Relaxed surfaces of V4RhTi3S14 (P3)

Miller indices refer to the conventional cell with roughly a = 9.0 Å, c = 5.7 Å. A slab's termination, or an adsorbate's site, needn't be the most stable one. Unless it was free, the lattice is the bulk crystal's, which may come from another functional.

A (0001) slab (4 Rh, 56 S, 12 Ti and 16 V atoms, net moment 28 μB), relaxed in RPBE with the first 59 atoms held:
88
Lattice="9.1039 0 0 0 15.7684 0 0 0 26.535" pbc="T T F"
V 0.007 0.005 6.451
S 8.442 8.655 7.519
S 7.845 11.989 7.52
S 3.882 0.772 7.619
S 0.689 1.851 7.592
S 6.499 2.989 7.564
S 3.28 4.125 7.568
S 9.091 5.286 7.56
S 5.75 6.339 7.552
S 2.594 7.605 7.555
S 5.272 9.717 7.569
S 1.918 10.865 7.555
S 4.575 13.117 7.567
S 1.259 14.253 7.575
S 7.166 15.446 7.583
V 5.184 4.355 8.936
Ti 7.628 6.82 8.901
V 7.296 10.181 8.943
Ti 3.898 11.102 8.925
V 5.712 1.301 8.982
V 2.797 2.381 8.998
Ti 8.448 3.555 9.036
Ti 1.981 5.827 8.974
Rh 4.542 7.886 8.976
V 1.156 9.073 8.961
V 0.604 12.177 9.027
Ti 6.518 13.311 9.003
Rh 0.003 0.001 9.056
Ti 3.407 14.577 9.071
S 1.315 3.691 10.35
S 7.091 4.9 10.35
S 0.698 7.177 10.35
S 5.867 11.575 10.35
S 2.539 12.784 10.35
S 5.25 15.061 10.35
S 1.92 0.392 10.416
S 7.805 1.467 10.416
S 3.931 6.026 10.416
S 6.471 8.276 10.416
S 3.253 9.351 10.416
S 8.483 13.91 10.416
S 4.552 2.628 10.473
S 0 10.512 10.473
V 0 0 12.018
V 4.552 7.884 12.018
S 3.905 0.78 13.478
S 0.669 1.827 13.516
S 6.476 2.992 13.478
S 3.275 4.112 13.478
S 0 5.256 13.527
S 5.8 6.391 13.516
S 2.635 7.55 13.516
S 8.457 8.664 13.478
S 5.221 9.711 13.516
S 1.924 10.876 13.478
S 7.827 11.996 13.478
S 4.552 13.14 13.527
S 1.248 14.275 13.516
S 7.187 15.434 13.516
V 1.121 9.148 14.837
Rh 9.089 0.002 14.925
V 5.726 1.272 14.912
V 2.814 2.277 14.907
V 5.177 4.333 14.89
Ti 1.909 5.439 14.934
Ti 7.929 6.673 14.941
Rh 4.552 7.883 14.85
V 7.314 10.222 14.87
Ti 3.888 11.484 14.914
V 0.579 12.188 14.878
Ti 8.349 3.199 14.998
Ti 6.629 13.547 15.007
Ti 3.243 14.803 14.994
S 1.932 0.451 16.33
S 1.318 3.661 16.316
S 7.117 4.853 16.294
S 0.689 7.161 16.257
S 6.491 8.288 16.348
S 3.233 9.368 16.317
S 5.883 11.626 16.28
S 2.533 12.796 16.293
S 8.544 13.849 16.328
S 5.237 15.078 16.299
S 7.728 1.431 16.368
S 4.559 2.636 16.422
S 3.917 6 16.361
S 9.096 10.5 16.394
V 4.537 7.907 17.492

A (0001) slab with H added as an adsorbate (1 H, 4 Rh, 56 S, 12 Ti and 16 V atoms, net moment 27 μB), relaxed in RPBE with the first 59 atoms held:
89
Lattice="9.1039 0 0 0 15.7684 0 0 0 26.535" pbc="T T F"
V 4.541 7.895 6.534
S 4.548 2.628 7.63
S 0.003 10.51 7.624
S 1.929 0.453 7.708
S 7.725 1.43 7.676
S 1.311 3.667 7.72
S 3.917 5.996 7.678
S 6.496 8.283 7.681
S 3.241 9.37 7.703
S 2.543 12.799 7.736
S 8.543 13.856 7.701
S 5.24 15.078 7.748
S 7.105 4.862 7.76
S 0.69 7.148 7.755
S 5.884 11.618 7.758
Ti 8.337 3.213 9.032
Ti 6.643 13.519 9.034
Ti 3.245 14.805 9.037
Rh 9.09 0.001 9.113
V 5.722 1.257 9.144
V 2.779 2.3 9.144
V 5.154 4.327 9.144
Ti 1.902 5.451 9.103
Ti 7.943 6.71 9.107
V 1.17 9.141 9.144
V 7.331 10.184 9.144
Ti 3.883 11.479 9.134
V 0.602 12.211 9.144
Rh 4.554 7.883 9.186
S 0.669 1.827 10.519
S 0 5.256 10.508
S 5.8 6.391 10.519
S 2.635 7.55 10.519
S 5.221 9.711 10.519
S 4.552 13.14 10.508
S 1.248 14.275 10.519
S 7.187 15.434 10.519
S 3.905 0.78 10.557
S 6.476 2.992 10.557
S 3.275 4.112 10.557
S 8.457 8.664 10.557
S 1.924 10.876 10.557
S 7.827 11.996 10.557
V 0 0 12.018
V 4.552 7.884 12.018
S 1.92 0.392 13.619
S 7.805 1.467 13.619
S 4.552 2.628 13.562
S 3.931 6.026 13.619
S 6.471 8.276 13.619
S 3.253 9.351 13.619
S 0 10.512 13.562
S 8.483 13.91 13.619
S 1.315 3.691 13.685
S 7.091 4.9 13.685
S 0.698 7.177 13.685
S 5.867 11.575 13.685
S 2.539 12.784 13.685
S 5.25 15.061 13.685
Rh 0.001 0.002 14.949
Ti 8.487 3.524 15.005
V 0.619 12.181 15.033
Ti 6.515 13.348 15.037
Ti 3.378 14.564 14.969
V 5.703 1.292 15.067
V 2.792 2.373 15.055
V 5.197 4.334 15.092
Ti 1.983 5.836 15.068
Ti 7.607 6.787 15.13
Rh 4.54 7.887 15.054
V 1.13 9.067 15.082
V 7.302 10.196 15.082
Ti 3.94 11.093 15.111
S 3.882 0.774 16.422
S 0.681 1.829 16.43
S 1.246 14.27 16.434
S 7.182 15.449 16.431
S 6.492 2.979 16.469
S 3.284 4.13 16.462
S 9.088 5.286 16.47
S 5.744 6.333 16.484
S 2.59 7.61 16.481
S 8.432 8.659 16.504
S 5.279 9.71 16.473
S 1.926 10.854 16.468
S 7.847 11.996 16.507
S 4.574 13.113 16.465
V 0 15.766 17.678
H 9.098 15.76 19.359

A (0001) slab (4 Rh, 56 S, 12 Ti and 16 V atoms, net moment 28 μB), relaxed in RPBE with the first 59 atoms held:
88
Lattice="9.1039 0 0 0 15.7684 0 0 0 26.535" pbc="T T F"
V 4.541 7.895 6.534
S 4.548 2.628 7.63
S 0.003 10.51 7.624
S 1.929 0.453 7.708
S 7.725 1.43 7.676
S 1.311 3.667 7.72
S 3.917 5.996 7.678
S 6.496 8.283 7.681
S 3.241 9.37 7.703
S 2.543 12.799 7.736
S 8.543 13.856 7.701
S 5.24 15.078 7.748
S 7.105 4.862 7.76
S 0.69 7.148 7.755
S 5.884 11.618 7.758
Ti 8.337 3.213 9.032
Ti 6.643 13.519 9.034
Ti 3.245 14.805 9.037
Rh 9.09 0.001 9.113
V 5.722 1.257 9.144
V 2.779 2.3 9.144
V 5.154 4.327 9.144
Ti 1.902 5.451 9.103
Ti 7.943 6.71 9.107
V 1.17 9.141 9.144
V 7.331 10.184 9.144
Ti 3.883 11.479 9.134
V 0.602 12.211 9.144
Rh 4.554 7.883 9.186
S 0.669 1.827 10.519
S 0 5.256 10.508
S 5.8 6.391 10.519
S 2.635 7.55 10.519
S 5.221 9.711 10.519
S 4.552 13.14 10.508
S 1.248 14.275 10.519
S 7.187 15.434 10.519
S 3.905 0.78 10.557
S 6.476 2.992 10.557
S 3.275 4.112 10.557
S 8.457 8.664 10.557
S 1.924 10.876 10.557
S 7.827 11.996 10.557
V 0 0 12.018
V 4.552 7.884 12.018
S 1.92 0.392 13.619
S 7.805 1.467 13.619
S 4.552 2.628 13.562
S 3.931 6.026 13.619
S 6.471 8.276 13.619
S 3.253 9.351 13.619
S 0 10.512 13.562
S 8.483 13.91 13.619
S 1.315 3.691 13.685
S 7.091 4.9 13.685
S 0.698 7.177 13.685
S 5.867 11.575 13.685
S 2.539 12.784 13.685
S 5.25 15.061 13.685
Rh 0.003 0 14.979
V 2.797 2.381 15.036
Ti 8.449 3.556 14.999
V 0.605 12.178 15.008
Ti 6.519 13.311 15.033
Ti 3.408 14.578 14.964
V 5.712 1.301 15.053
V 5.183 4.357 15.1
Ti 1.983 5.824 15.061
Ti 7.629 6.82 15.133
Rh 4.542 7.886 15.059
V 1.156 9.072 15.074
V 7.295 10.18 15.092
Ti 3.898 11.102 15.11
S 3.882 0.773 16.416
S 0.689 1.85 16.444
S 6.499 2.989 16.47
S 3.281 4.125 16.468
S 9.092 5.287 16.475
S 5.751 6.34 16.482
S 2.593 7.605 16.479
S 8.441 8.655 16.516
S 5.272 9.718 16.465
S 1.918 10.864 16.48
S 7.845 11.989 16.515
S 4.575 13.117 16.468
S 1.259 14.254 16.46
S 7.167 15.445 16.454
V 0.007 0.005 17.586
